Relaxed structures: Pm-3m BaMoO3(100) on Fd-3m Si(100)

8 cells of BaMoO3(100) on 9 of Si(100), with [01-1] along [011]; the film is strained by +1.1% and +1.1% in the plane and −0.5% along its normal. The learned potential PET-MAD placed the film on the substrate, for up to three pairs of terminations. DFT then relaxed up to 6 Å on each side of the interface, with the rest of the substrate held and the rest of the film rigid, and the same atoms of each slab alone.

The interface (24 Ba, 18 H, 24 Mo, 72 O and 153 Si atoms), relaxed in r2SCAN+rVV10:
291
Lattice="11.5209 0 0 0 11.5209 0 0 0 50.4" pbc="T T F"
H 1.923 1.66 7.642
H 5.763 1.66 7.642
H 9.603 1.66 7.642
H 1.923 5.5 7.642
H 5.763 5.5 7.642
H 9.603 5.5 7.642
H 1.923 9.34 7.642
H 5.763 9.34 7.642
H 9.603 9.34 7.642
H 1.915 3.691 8.792
H 5.755 3.691 8.792
H 9.595 3.691 8.792
H 1.915 7.531 8.792
H 5.755 7.531 8.792
H 9.595 7.531 8.792
H 1.915 11.371 8.792
H 5.755 11.371 8.792
H 9.595 11.371 8.792
Si 1.92 2.223 9.016
Si 5.76 2.223 9.016
Si 9.6 2.223 9.016
Si 1.92 6.063 9.016
Si 5.76 6.063 9.016
Si 9.6 6.063 9.016
Si 1.92 9.904 9.016
Si 5.76 9.904 9.016
Si 9.6 9.904 9.016
Si 3.839 1.896 10.307
Si 7.679 1.896 10.307
Si 11.52 1.896 10.307
Si 3.839 5.736 10.307
Si 7.679 5.736 10.307
Si 11.52 5.736 10.307
Si 3.839 9.576 10.307
Si 7.679 9.576 10.307
Si 11.52 9.576 10.307
Si 0 3.818 11.664
Si 3.841 3.818 11.664
Si 7.681 3.818 11.664
Si 0 7.658 11.664
Si 3.841 7.658 11.664
Si 7.681 7.658 11.664
Si 0 11.498 11.664
Si 3.841 11.498 11.664
Si 7.681 11.498 11.664
Si 1.92 0.002 13.02
Si 5.76 0.002 13.02
Si 9.6 0.002 13.02
Si 1.92 3.842 13.02
Si 5.76 3.842 13.02
Si 9.6 3.842 13.02
Si 1.92 7.683 13.02
Si 5.76 7.683 13.02
Si 9.6 7.683 13.02
Si 1.92 1.92 14.374
Si 5.76 1.92 14.374
Si 9.601 1.92 14.374
Si 1.92 5.76 14.374
Si 5.76 5.76 14.374
Si 9.601 5.76 14.374
Si 1.92 9.601 14.374
Si 5.76 9.601 14.374
Si 9.601 9.601 14.374
Si 0 1.92 15.732
Si 3.84 1.92 15.732
Si 7.681 1.92 15.732
Si 0 5.76 15.732
Si 3.84 5.76 15.732
Si 7.681 5.76 15.732
Si 0 9.601 15.732
Si 3.84 9.601 15.732
Si 7.681 9.601 15.732
Si 0 0 17.09
Si 3.84 0 17.09
Si 7.681 0 17.09
Si 0 3.84 17.09
Si 3.84 3.84 17.09
Si 7.681 3.84 17.09
Si 0 7.681 17.09
Si 3.84 7.681 17.09
Si 7.681 7.681 17.09
Si 1.92 0 18.448
Si 5.76 0 18.448
Si 9.601 0 18.448
Si 1.92 3.84 18.448
Si 5.76 3.84 18.448
Si 9.601 3.84 18.448
Si 1.92 7.681 18.448
Si 5.76 7.681 18.448
Si 9.601 7.681 18.448
Si 1.92 1.92 19.805
Si 5.76 1.92 19.805
Si 9.601 1.92 19.805
Si 1.92 5.76 19.805
Si 5.76 5.76 19.805
Si 9.601 5.76 19.805
Si 1.92 9.601 19.805
Si 5.76 9.601 19.805
Si 9.601 9.601 19.805
Si 0 1.92 21.163
Si 3.84 1.92 21.163
Si 7.681 1.92 21.163
Si 0 5.76 21.163
Si 3.84 5.76 21.163
Si 7.681 5.76 21.163
Si 0 9.601 21.163
Si 3.84 9.601 21.163
Si 7.681 9.601 21.163
Si 0 0 22.521
Si 3.84 0 22.521
Si 7.681 0 22.521
Si 0 3.84 22.521
Si 3.84 3.84 22.521
Si 7.681 3.84 22.521
Si 0 7.681 22.521
Si 3.84 7.681 22.521
Si 7.681 7.681 22.521
Si 1.92 0 23.879
Si 5.76 0 23.879
Si 9.601 0 23.879
Si 1.92 3.84 23.879
Si 5.76 3.84 23.879
Si 9.601 3.84 23.879
Si 1.92 7.681 23.879
Si 5.76 7.681 23.879
Si 9.601 7.681 23.879
Si 1.92 1.92 25.236
Si 5.76 1.92 25.236
Si 9.601 1.92 25.236
Si 1.92 5.76 25.236
Si 5.76 5.76 25.236
Si 9.601 5.76 25.236
Si 1.92 9.601 25.236
Si 5.76 9.601 25.236
Si 9.601 9.601 25.236
Si 3.844 5.678 26.528
Si 11.516 9.711 26.547
Si 0.001 1.897 26.584
Si 3.838 1.917 26.604
Si 0.013 5.731 26.569
Si 7.671 5.692 26.648
Si 7.681 9.647 26.635
Si 3.837 9.653 26.597
Si 7.674 1.916 26.66
Si 3.833 7.622 27.749
Si 0.019 7.747 27.737
Si 0.062 3.797 27.934
Si 7.69 7.674 27.916
Si 3.807 0.043 28.041
Si 11.499 0.04 28.034
Si 3.84 3.826 27.979
Si 7.568 0.027 28.108
Si 7.732 3.782 28.137
Si 1.919 7.663 29.04
Si 9.708 7.635 29.139
Si 5.679 7.704 29.138
Si 9.553 0.056 29.408
Si 5.699 3.744 29.436
Si 1.932 3.796 29.376
Si 9.785 3.842 29.443
Si 1.876 0.018 29.463
Si 5.643 0 29.619
Si 1.304 5.85 30.285
Si 2.538 9.456 30.307
Si 5.987 5.827 30.377
Si 10.52 5.864 30.406
Si 4.844 9.441 30.433
Si 9.344 9.491 30.388
Si 2.454 1.94 30.775
Si 4.838 1.971 30.842
Si 9.754 1.947 30.856
O 10.7 1.682 32.23
O 2.006 1.823 32.406
O 4.949 1.959 32.535
Mo 0.388 6.196 32.57
Mo 3.46 9.033 32.575
Mo 8.964 3.399 32.75
Mo 6.285 6.25 32.699
O 7.691 7.617 32.709
Mo 9.095 9.003 32.705
Mo 0.52 0.139 32.753
Mo 6.4 0.298 32.811
O 7.66 1.779 32.789
Mo 3.371 3.617 32.777
O 10.457 4.627 32.809
O 1.878 4.717 32.79
O 7.63 4.704 32.755
O 4.77 4.814 32.791
O 1.924 7.612 32.781
O 4.855 7.62 32.791
O 10.518 7.626 32.781
O 10.622 10.446 32.823
O 1.988 10.507 32.824
O 7.746 10.46 32.837
O 4.908 10.589 32.836
Ba 0.455 3.292 34.644
Ba 3.412 0.389 34.667
Ba 9.159 0.357 34.744
O 0.512 0.5 34.675
O 9.15 3.118 34.72
O 3.362 3.16 34.693
Ba 6.242 3.279 34.72
Ba 9.136 6.188 34.72
Ba 3.33 6.282 34.699
Ba 0.528 8.931 34.692
Ba 6.248 9.002 34.737
O 6.265 0.436 34.77
O 0.452 6.181 34.798
O 6.272 6.197 34.835
O 3.405 9.017 34.806
O 9.129 8.971 34.857
Mo 0.509 0.402 36.731
O 1.937 1.83 36.744
Mo 3.364 3.254 36.748
O 1.921 4.695 36.722
O 4.808 4.698 36.733
O 7.694 4.689 36.735
O 10.573 4.688 36.734
O 1.949 10.482 36.728
O 10.584 10.471 36.741
Mo 6.253 0.395 36.766
O 4.81 1.825 36.759
O 7.695 1.821 36.764
O 10.579 1.824 36.752
Mo 9.138 3.243 36.763
Mo 0.489 6.132 36.751
Mo 6.249 6.136 36.761
O 1.931 7.59 36.768
O 4.811 7.589 36.782
O 7.696 7.582 36.796
O 10.575 7.578 36.79
Mo 3.375 9.045 36.755
Mo 9.143 9.026 36.773
O 4.815 10.48 36.753
O 7.705 10.473 36.761
O 0.495 0.386 38.727
Ba 3.373 0.384 38.712
O 6.256 0.386 38.727
Ba 9.133 0.384 38.712
Ba 0.492 3.264 38.712
O 3.376 3.266 38.727
Ba 6.253 3.264 38.712
O 9.136 3.266 38.727
O 0.495 6.146 38.727
Ba 3.373 6.144 38.712
O 6.256 6.146 38.727
Ba 9.133 6.144 38.712
Ba 0.492 9.024 38.712
O 3.376 9.026 38.727
Ba 6.253 9.024 38.712
O 9.136 9.026 38.727
Mo 0.494 0.384 40.747
Mo 6.254 0.384 40.747
Mo 3.374 3.264 40.747
Mo 9.134 3.264 40.747
Mo 0.494 6.145 40.747
Mo 6.254 6.145 40.747
Mo 3.374 9.025 40.747
Mo 9.134 9.025 40.747
O 1.935 1.824 40.763
O 4.815 1.824 40.762
O 7.695 1.824 40.763
O 10.576 1.824 40.762
O 1.935 4.704 40.762
O 4.815 4.704 40.763
O 7.696 4.704 40.762
O 10.575 4.704 40.763
O 1.935 7.584 40.763
O 4.815 7.584 40.762
O 7.695 7.584 40.763
O 10.576 7.584 40.762
O 1.935 10.464 40.762
O 4.815 10.464 40.763
O 7.696 10.464 40.762
O 10.575 10.464 40.763
Ba 3.376 0.385 42.635
Ba 9.137 0.385 42.635
Ba 0.496 3.265 42.635
Ba 6.256 3.265 42.635
Ba 3.376 6.146 42.635
Ba 9.137 6.146 42.635
Ba 0.496 9.026 42.635
Ba 6.256 9.026 42.635
O 0.494 0.38 42.738
O 6.255 0.38 42.738
O 3.374 3.26 42.738
O 9.135 3.26 42.738
O 0.494 6.141 42.738
O 6.255 6.141 42.738
O 3.374 9.021 42.738
O 9.135 9.021 42.738

The strained slab of Pm-3m BaMoO3(100) alone (24 Ba, 24 Mo and 72 O atoms), relaxed in r2SCAN+rVV10:
120
Lattice="11.5209 0 0 0 11.5209 0 0 0 23.04" pbc="T T F"
Mo 0.468 0.365 6.624
Mo 6.228 0.365 6.624
O 1.913 1.809 6.555
O 4.791 1.807 6.555
O 7.673 1.809 6.555
O 10.552 1.807 6.555
Mo 3.348 3.246 6.624
Mo 9.108 3.246 6.624
O 1.911 4.687 6.555
O 4.793 4.689 6.555
O 7.671 4.687 6.555
O 10.553 4.689 6.555
Mo 0.468 6.126 6.624
Mo 6.228 6.126 6.624
O 1.913 7.57 6.555
O 4.791 7.567 6.555
O 7.673 7.57 6.555
O 10.552 7.567 6.555
Mo 3.348 9.006 6.624
Mo 9.108 9.006 6.624
O 1.911 10.448 6.555
O 4.793 10.45 6.555
O 7.671 10.448 6.555
O 10.553 10.45 6.555
Ba 3.351 0.367 8.465
Ba 9.111 0.367 8.465
Ba 0.471 3.247 8.465
Ba 6.231 3.247 8.465
Ba 3.351 6.128 8.465
Ba 9.111 6.128 8.465
Ba 0.471 9.008 8.465
Ba 6.231 9.008 8.465
O 0.472 0.368 8.56
O 6.233 0.368 8.56
O 3.352 3.249 8.56
O 9.113 3.249 8.56
O 0.472 6.129 8.56
O 6.233 6.129 8.56
O 3.352 9.009 8.56
O 9.113 9.009 8.56
Mo 0.471 0.368 10.547
Mo 6.232 0.368 10.547
O 1.911 1.808 10.539
O 4.791 1.807 10.539
O 7.672 1.808 10.539
O 10.552 1.807 10.539
Mo 3.352 3.248 10.547
Mo 9.112 3.248 10.547
O 1.911 4.688 10.539
O 4.792 4.688 10.539
O 7.672 4.688 10.539
O 10.552 4.688 10.539
Mo 0.471 6.128 10.547
Mo 6.232 6.128 10.547
O 1.911 7.568 10.539
O 4.791 7.568 10.539
O 7.672 7.568 10.539
O 10.552 7.568 10.539
Mo 3.352 9.008 10.547
Mo 9.112 9.008 10.547
O 1.911 10.448 10.539
O 4.792 10.449 10.539
O 7.672 10.448 10.539
O 10.552 10.449 10.539
O 0.472 0.368 12.511
Ba 3.349 0.366 12.496
O 6.233 0.368 12.511
Ba 9.11 0.366 12.496
Ba 0.469 3.247 12.496
O 3.353 3.249 12.511
Ba 6.23 3.247 12.496
O 9.113 3.249 12.511
O 0.472 6.129 12.511
Ba 3.349 6.127 12.496
O 6.233 6.129 12.511
Ba 9.11 6.127 12.496
Ba 0.469 9.007 12.496
O 3.353 9.009 12.511
Ba 6.23 9.007 12.496
O 9.113 9.009 12.511
Mo 0.47 0.367 14.531
Mo 6.231 0.367 14.531
O 1.912 1.806 14.547
O 4.792 1.807 14.546
O 7.672 1.806 14.547
O 10.553 1.807 14.546
Mo 3.351 3.247 14.531
Mo 9.111 3.247 14.531
O 1.912 4.687 14.546
O 4.792 4.687 14.547
O 7.672 4.687 14.546
O 10.552 4.687 14.547
Mo 0.47 6.127 14.531
Mo 6.231 6.127 14.531
O 1.912 7.567 14.547
O 4.792 7.567 14.546
O 7.672 7.567 14.547
O 10.553 7.567 14.546
Mo 3.351 9.008 14.531
Mo 9.111 9.008 14.531
O 1.912 10.447 14.546
O 4.792 10.447 14.547
O 7.672 10.447 14.546
O 10.552 10.447 14.547
Ba 3.353 0.368 16.419
Ba 9.113 0.368 16.419
Ba 0.473 3.248 16.419
Ba 6.233 3.248 16.419
Ba 3.353 6.128 16.419
Ba 9.113 6.128 16.419
Ba 0.473 9.009 16.419
Ba 6.233 9.009 16.419
O 0.471 0.363 16.521
O 6.231 0.363 16.521
O 3.351 3.243 16.521
O 9.112 3.243 16.521
O 0.471 6.124 16.521
O 6.231 6.124 16.521
O 3.351 9.004 16.521
O 9.112 9.004 16.521

The interface (24 Ba, 18 H, 24 Mo, 72 O and 153 Si atoms), relaxed in r2SCAN+rVV10:
291
Lattice="11.5209 0 0 0 11.5209 0 0 0 50.4" pbc="T T F"
H 1.923 1.66 7.224
H 5.763 1.66 7.224
H 9.603 1.66 7.224
H 1.923 5.5 7.224
H 5.763 5.5 7.224
H 9.603 5.5 7.224
H 1.923 9.34 7.224
H 5.763 9.34 7.224
H 9.603 9.34 7.224
H 1.915 3.691 8.374
H 5.755 3.691 8.374
H 9.595 3.691 8.374
H 1.915 7.531 8.374
H 5.755 7.531 8.374
H 9.595 7.531 8.374
H 1.915 11.371 8.374
H 5.755 11.371 8.374
H 9.595 11.371 8.374
Si 1.92 2.223 8.598
Si 5.76 2.223 8.598
Si 9.6 2.223 8.598
Si 1.92 6.063 8.598
Si 5.76 6.063 8.598
Si 9.6 6.063 8.598
Si 1.92 9.904 8.598
Si 5.76 9.904 8.598
Si 9.6 9.904 8.598
Si 3.839 1.896 9.889
Si 7.679 1.896 9.889
Si 11.52 1.896 9.889
Si 3.839 5.736 9.889
Si 7.679 5.736 9.889
Si 11.52 5.736 9.889
Si 3.839 9.576 9.889
Si 7.679 9.576 9.889
Si 11.52 9.576 9.889
Si 0 3.818 11.246
Si 3.841 3.818 11.246
Si 7.681 3.818 11.246
Si 0 7.658 11.246
Si 3.841 7.658 11.246
Si 7.681 7.658 11.246
Si 0 11.498 11.246
Si 3.841 11.498 11.246
Si 7.681 11.498 11.246
Si 1.92 0.002 12.602
Si 5.76 0.002 12.602
Si 9.6 0.002 12.602
Si 1.92 3.842 12.602
Si 5.76 3.842 12.602
Si 9.6 3.842 12.602
Si 1.92 7.683 12.602
Si 5.76 7.683 12.602
Si 9.6 7.683 12.602
Si 1.92 1.92 13.956
Si 5.76 1.92 13.956
Si 9.601 1.92 13.956
Si 1.92 5.76 13.956
Si 5.76 5.76 13.956
Si 9.601 5.76 13.956
Si 1.92 9.601 13.956
Si 5.76 9.601 13.956
Si 9.601 9.601 13.956
Si 0 1.92 15.314
Si 3.84 1.92 15.314
Si 7.681 1.92 15.314
Si 0 5.76 15.314
Si 3.84 5.76 15.314
Si 7.681 5.76 15.314
Si 0 9.601 15.314
Si 3.84 9.601 15.314
Si 7.681 9.601 15.314
Si 0 0 16.672
Si 3.84 0 16.672
Si 7.681 0 16.672
Si 0 3.84 16.672
Si 3.84 3.84 16.672
Si 7.681 3.84 16.672
Si 0 7.681 16.672
Si 3.84 7.681 16.672
Si 7.681 7.681 16.672
Si 1.92 0 18.03
Si 5.76 0 18.03
Si 9.601 0 18.03
Si 1.92 3.84 18.03
Si 5.76 3.84 18.03
Si 9.601 3.84 18.03
Si 1.92 7.681 18.03
Si 5.76 7.681 18.03
Si 9.601 7.681 18.03
Si 1.92 1.92 19.387
Si 5.76 1.92 19.387
Si 9.601 1.92 19.387
Si 1.92 5.76 19.387
Si 5.76 5.76 19.387
Si 9.601 5.76 19.387
Si 1.92 9.601 19.387
Si 5.76 9.601 19.387
Si 9.601 9.601 19.387
Si 0 1.92 20.745
Si 3.84 1.92 20.745
Si 7.681 1.92 20.745
Si 0 5.76 20.745
Si 3.84 5.76 20.745
Si 7.681 5.76 20.745
Si 0 9.601 20.745
Si 3.84 9.601 20.745
Si 7.681 9.601 20.745
Si 0 0 22.103
Si 3.84 0 22.103
Si 7.681 0 22.103
Si 0 3.84 22.103
Si 3.84 3.84 22.103
Si 7.681 3.84 22.103
Si 0 7.681 22.103
Si 3.84 7.681 22.103
Si 7.681 7.681 22.103
Si 1.92 0 23.461
Si 5.76 0 23.461
Si 9.601 0 23.461
Si 1.92 3.84 23.461
Si 5.76 3.84 23.461
Si 9.601 3.84 23.461
Si 1.92 7.681 23.461
Si 5.76 7.681 23.461
Si 9.601 7.681 23.461
Si 1.92 1.92 24.818
Si 5.76 1.92 24.818
Si 9.601 1.92 24.818
Si 1.92 5.76 24.818
Si 5.76 5.76 24.818
Si 9.601 5.76 24.818
Si 1.92 9.601 24.818
Si 5.76 9.601 24.818
Si 9.601 9.601 24.818
Si 11.511 5.751 26.128
Si 3.851 1.884 26.175
Si 7.681 1.904 26.218
Si 11.519 1.963 26.161
Si 3.832 5.753 26.204
Si 7.681 5.752 26.22
Si 11.518 9.548 26.152
Si 7.682 9.604 26.211
Si 3.851 9.65 26.169
Si 0 11.511 27.381
Si 3.803 3.781 27.544
Si 0.018 3.904 27.532
Si 0.013 7.605 27.517
Si 3.81 7.74 27.499
Si 3.802 0.006 27.617
Si 7.683 3.824 27.604
Si 7.691 7.683 27.59
Si 7.73 11.507 27.615
Si 1.796 11.501 28.846
Si 1.905 3.821 28.929
Si 1.917 7.697 28.873
Si 5.74 7.751 28.942
Si 9.739 11.482 28.888
Si 5.747 3.723 28.983
Si 9.624 3.843 28.961
Si 9.627 7.694 28.954
Si 5.802 11.485 28.989
Si 4.776 5.747 29.7
Si 1.29 1.887 30.127
Si 10.387 1.889 30.07
Si 10.278 5.771 30.085
Si 1.343 9.588 30.131
Si 5.064 1.843 30.188
Si 2.46 5.78 30.164
Si 5.038 9.596 30.171
Si 10.361 9.599 30.164
Ba 0.276 11.282 32.85
Ba 3.146 8.38 32.866
Ba 3.169 2.573 32.982
Ba 0.361 5.457 33.038
Ba 8.984 8.326 32.996
Ba 6.022 11.249 33.013
Ba 8.935 2.605 33.064
Ba 6.051 5.462 33.087
O 6.138 2.646 33.225
O 0.298 2.662 33.247
O 8.861 5.452 33.215
O 0.32 8.265 33.22
O 6.122 8.271 33.2
O 3.166 11.248 33.211
O 8.861 11.272 33.21
O 3.252 5.396 33.261
O 1.737 1.146 35.119
O 4.627 1.143 35.099
O 7.496 1.147 35.145
O 10.377 1.148 35.104
Mo 0.306 2.583 35.106
Mo 6.066 2.584 35.118
O 10.371 4.03 35.135
Mo 3.189 5.468 35.12
Mo 8.94 5.468 35.112
O 1.756 6.899 35.132
O 4.633 6.901 35.127
O 10.377 6.903 35.114
Mo 6.065 8.345 35.086
Mo 0.312 8.35 35.082
O 1.742 9.781 35.101
O 4.626 9.784 35.079
O 7.501 9.78 35.111
O 10.38 9.782 35.074
Mo 3.17 11.22 35.079
Mo 8.938 11.222 35.082
O 1.75 4.026 35.161
O 4.642 4.021 35.158
O 7.502 4.031 35.167
O 7.501 6.899 35.152
O 0.298 2.575 37.129
Ba 3.183 2.575 37.113
O 6.058 2.574 37.131
Ba 8.946 2.578 37.122
Ba 0.302 5.468 37.117
O 3.187 5.47 37.135
Ba 6.066 5.469 37.13
O 8.951 5.469 37.128
Ba 8.946 8.349 37.111
O 0.301 8.352 37.119
Ba 3.185 8.35 37.102
O 6.057 8.354 37.12
Ba 0.3 11.22 37.099
O 3.182 11.218 37.119
Ba 6.06 11.218 37.113
O 8.95 11.216 37.118
O 1.744 1.144 39.101
O 4.625 1.142 39.102
O 7.505 1.144 39.101
O 10.385 1.142 39.102
Mo 0.303 2.582 39.093
Mo 6.064 2.582 39.093
O 1.745 4.022 39.102
O 4.624 4.024 39.101
O 7.505 4.022 39.102
O 10.385 4.024 39.101
Mo 3.183 5.463 39.093
Mo 8.944 5.463 39.093
O 1.744 6.904 39.101
O 4.625 6.902 39.102
O 7.505 6.904 39.101
O 10.385 6.902 39.102
Mo 0.303 8.343 39.093
Mo 6.064 8.343 39.093
O 1.745 9.782 39.102
O 4.624 9.784 39.101
O 7.505 9.782 39.102
O 10.385 9.784 39.101
Mo 3.183 11.223 39.093
Mo 8.944 11.223 39.093
O 0.304 2.579 41.101
O 6.065 2.579 41.101
O 3.185 5.46 41.101
O 8.945 5.46 41.101
O 0.304 8.34 41.101
O 6.065 8.34 41.101
O 3.185 11.22 41.101
O 8.945 11.22 41.101
Ba 3.183 2.583 41.179
Ba 8.944 2.583 41.179
Ba 0.303 5.464 41.179
Ba 6.064 5.464 41.179
Ba 3.183 8.344 41.179
Ba 8.944 8.344 41.179
Ba 0.303 11.224 41.179
Ba 6.064 11.224 41.179
Mo 0.309 2.586 43.022
Mo 6.069 2.586 43.022
Mo 3.189 5.466 43.022
Mo 8.95 5.466 43.022
Mo 0.309 8.346 43.022
Mo 6.069 8.346 43.022
Mo 3.189 11.227 43.022
Mo 8.95 11.227 43.022
O 1.744 1.144 43.108
O 4.621 1.139 43.106
O 7.505 1.144 43.108
O 10.382 1.139 43.106
O 1.741 4.019 43.106
O 4.625 4.025 43.108
O 7.501 4.019 43.106
O 10.385 4.025 43.108
O 1.744 6.905 43.108
O 4.621 6.899 43.106
O 7.505 6.905 43.108
O 10.382 6.899 43.106
O 1.741 9.78 43.106
O 4.625 9.785 43.108
O 7.501 9.78 43.106
O 10.385 9.785 43.108

The strained slab of Pm-3m BaMoO3(100) alone (24 Ba, 24 Mo and 72 O atoms), relaxed in r2SCAN+rVV10:
120
Lattice="11.5209 0 0 0 11.5209 0 0 0 23.04" pbc="T T F"
O 0.285 2.564 6.516
O 6.046 2.564 6.516
O 3.165 5.445 6.516
O 8.926 5.445 6.516
O 0.285 8.325 6.516
O 6.046 8.325 6.516
O 3.165 11.205 6.516
O 8.926 11.205 6.516
Ba 3.165 2.567 6.635
Ba 8.926 2.567 6.635
Ba 0.285 5.447 6.635
Ba 6.046 5.447 6.635
Ba 3.165 8.327 6.635
Ba 8.926 8.327 6.635
Ba 0.285 11.207 6.635
Ba 6.046 11.207 6.635
O 1.725 1.126 8.513
O 4.605 1.125 8.514
O 7.486 1.126 8.513
O 10.366 1.125 8.514
Mo 0.285 2.566 8.514
Mo 6.045 2.566 8.514
O 1.725 4.006 8.514
O 4.605 4.006 8.513
O 7.486 4.006 8.514
O 10.366 4.006 8.513
Mo 3.165 5.446 8.514
Mo 8.926 5.446 8.514
O 1.725 6.886 8.513
O 4.605 6.886 8.514
O 7.486 6.886 8.513
O 10.366 6.886 8.514
Mo 0.285 8.326 8.514
Mo 6.045 8.326 8.514
O 1.725 9.766 8.514
O 4.605 9.766 8.513
O 7.486 9.766 8.514
O 10.366 9.766 8.513
Mo 3.165 11.207 8.514
Mo 8.926 11.207 8.514
O 0.285 2.566 10.545
O 6.045 2.566 10.545
O 3.165 5.446 10.545
O 8.925 5.446 10.545
O 0.285 8.327 10.545
O 6.045 8.327 10.545
O 3.165 11.207 10.545
O 8.925 11.207 10.545
Ba 3.164 2.566 10.563
Ba 8.925 2.566 10.563
Ba 0.284 5.446 10.563
Ba 6.045 5.446 10.563
Ba 3.164 8.326 10.563
Ba 8.925 8.326 10.563
Ba 0.284 11.207 10.563
Ba 6.045 11.207 10.563
O 1.726 1.128 12.513
O 4.606 1.126 12.515
O 7.486 1.128 12.513
O 10.367 1.126 12.515
Mo 0.284 2.566 12.505
Mo 6.045 2.566 12.505
O 1.726 4.006 12.515
O 4.606 4.008 12.513
O 7.486 4.006 12.515
O 10.366 4.008 12.513
Mo 3.165 5.447 12.505
Mo 8.925 5.447 12.505
O 1.726 6.888 12.513
O 4.606 6.886 12.515
O 7.486 6.888 12.513
O 10.367 6.886 12.515
Mo 0.284 8.327 12.505
Mo 6.045 8.327 12.505
O 1.726 9.766 12.515
O 4.606 9.768 12.513
O 7.486 9.766 12.515
O 10.366 9.768 12.513
Mo 3.165 11.207 12.505
Mo 8.925 11.207 12.505
O 0.286 2.563 14.514
O 6.046 2.563 14.514
O 3.166 5.444 14.514
O 8.926 5.444 14.514
O 0.286 8.324 14.514
O 6.046 8.324 14.514
O 3.166 11.204 14.514
O 8.926 11.204 14.514
Ba 3.165 2.567 14.591
Ba 8.925 2.567 14.591
Ba 0.284 5.448 14.591
Ba 6.045 5.448 14.591
Ba 3.165 8.328 14.591
Ba 8.925 8.328 14.591
Ba 0.284 11.208 14.591
Ba 6.045 11.208 14.591
Mo 0.29 2.57 16.435
Mo 6.051 2.57 16.435
Mo 3.171 5.45 16.435
Mo 8.931 5.45 16.435
Mo 0.29 8.33 16.435
Mo 6.051 8.33 16.435
Mo 3.171 11.211 16.435
Mo 8.931 11.211 16.435
O 1.726 1.128 16.52
O 4.603 1.123 16.519
O 7.486 1.128 16.52
O 10.363 1.123 16.519
O 1.722 4.003 16.519
O 4.606 4.009 16.52
O 7.483 4.003 16.519
O 10.366 4.009 16.52
O 1.726 6.889 16.52
O 4.603 6.883 16.519
O 7.486 6.889 16.52
O 10.363 6.883 16.519
O 1.722 9.764 16.519
O 4.606 9.769 16.52
O 7.483 9.764 16.519
O 10.366 9.769 16.52
